Relaxed crystal structures

LiTl2LaCl6 (Fm-3m), relaxed in r2SCAN+rVV10:
{"group": "Fm-3m", "cell": {"a": 10.414}, "sites": [["La", "4a", 0, 0, 0], ["Li", "4b", 0.5, 0.5, 0.5], ["Tl", "8c", 0.25, 0.25, 0.25], ["Cl", "24e", 0.2626, 0, 0]]}

LaCl3 (Pm-3m), relaxed in r2SCAN+rVV10:
{"group": "Pm-3m", "cell": {"a": 6.754}, "sites": [["La", "3c", 0, 0.5, 0.5], ["Cl", "8g", 0.2359, 0.2359, 0.2359], ["Cl", "1b", 0.5, 0.5, 0.5]]}

Cs2AgLaCl6 (Fm-3m), relaxed in r2SCAN+rVV10:
{"group": "Fm-3m", "cell": {"a": 10.88}, "sites": [["La", "4a", 0, 0, 0], ["Ag", "4b", 0.5, 0.5, 0.5], ["Cs", "8c", 0.25, 0.25, 0.25], ["Cl", "24e", 0.2531, 0, 0]]}
